Relaxed surfaces of HLi6N6Tc3F2 (P63/mmc)

Miller indices refer to the conventional cell with roughly a = 2.8 Å, c = 46.0 Å. A slab's termination, or an adsorbate's site, needn't be the most stable one. Unless it was free, the lattice is the bulk crystal's, which may come from another functional.

A (0001) slab (8 F, 4 H, 24 Li, 24 N and 12 Tc atoms), relaxed in r2SCAN:
72
Lattice="2.7955 0 0 0 4.842 0 0 0 60.3761" pbc="T T F"
H 0 4.708 7.413
Li 1.398 0.568 8.231
Li 0 3.323 8.51
N 0 1.639 9.778
N 1.398 4.038 9.803
Tc 0 0.019 11.036
Tc 1.398 2.433 11.051
N 0 1.625 12.293
N 1.398 4.055 12.293
Li 1.398 0.816 13.724
Li 0 3.241 13.724
F 0 0.009 14.875
F 1.398 2.43 14.871
Li 0 1.62 16.021
Li 1.398 4.041 16.022
N 1.398 0.812 17.452
N 0 3.233 17.452
Tc 0 0.005 18.702
Tc 1.398 2.426 18.702
N 1.398 0.812 19.953
N 0 3.233 19.953
Li 0 1.618 21.383
Li 1.398 4.039 21.383
F 0 0.003 22.532
F 1.398 2.424 22.532
Li 1.398 0.81 23.681
Li 0 3.231 23.681
N 0 1.616 25.112
N 1.398 4.037 25.112
Tc 0 0.002 26.361
Tc 1.398 2.423 26.361
N 0 1.616 27.613
N 1.398 4.037 27.613
Li 1.398 0.808 29.025
Li 0 3.229 29.025
H 0 0 30.188
H 1.398 2.421 30.188
Li 0 1.613 31.351
Li 1.398 4.034 31.351
N 1.398 0.805 32.763
N 0 3.226 32.763
Tc 1.398 2.419 34.015
Tc 0 4.84 34.015
N 1.398 0.805 35.265
N 0 3.226 35.265
Li 0 1.611 36.695
Li 1.398 4.032 36.695
F 1.398 2.418 37.844
F 0 4.839 37.844
Li 1.398 0.803 38.993
Li 0 3.224 38.993
N 0 1.609 40.424
N 1.398 4.03 40.423
Tc 1.398 2.416 41.674
Tc 0 4.837 41.674
N 0 1.609 42.924
N 1.398 4.03 42.924
Li 1.398 0.801 44.355
Li 0 3.222 44.354
F 1.398 2.412 45.502
F 0 4.833 45.505
Li 0 1.605 46.652
Li 1.398 4.022 46.652
N 1.398 0.796 48.083
N 0 3.208 48.083
Tc 1.398 2.402 49.34
Tc 0 4.83 49.325
N 1.398 0.782 50.598
N 0 3.225 50.573
Li 1.398 3.94 51.866
Li 0 1.853 52.145
H 1.398 2.555 52.963

A (0001) slab (4 F, 2 H, 12 Li, 12 N and 6 Tc atoms), relaxed in r2SCAN with the first 28 atoms held:
36
Lattice="2.7955 0 0 -1.3978 2.421 0 0 0 59.2137" pbc="T T F"
N 0 1.614 12.296
Li 1.398 0.807 13.726
F 0 0 14.875
Li 0 1.614 16.024
N 1.398 0.807 17.454
Tc 0 0 18.704
N 1.398 0.807 19.954
Li 0 1.614 21.384
F 0 0 22.533
Li 1.398 0.807 23.682
N 0 1.614 25.112
Tc 0 0 26.362
N 0 1.614 27.613
Li 1.398 0.807 29.026
H 0 0 30.188
Li 0 1.614 31.35
N 1.398 0.807 32.763
Tc 0 0 34.014
N 1.398 0.807 35.264
Li 0 1.614 36.694
F 0 0 37.843
Li 1.398 0.807 38.992
N 0 1.614 40.422
Tc 0 0 41.672
N 0 1.614 42.922
Li 1.398 0.807 44.352
F 0 0 45.501
Li 0 1.614 46.65
H 0 0 7.294
Li 1.398 0.807 8.305
N 0 1.614 9.808
Tc 0 0 11.05
N 1.398 0.807 48.095
Tc 0 0 49.33
N 1.398 0.807 50.589
Li 0 1.614 51.725
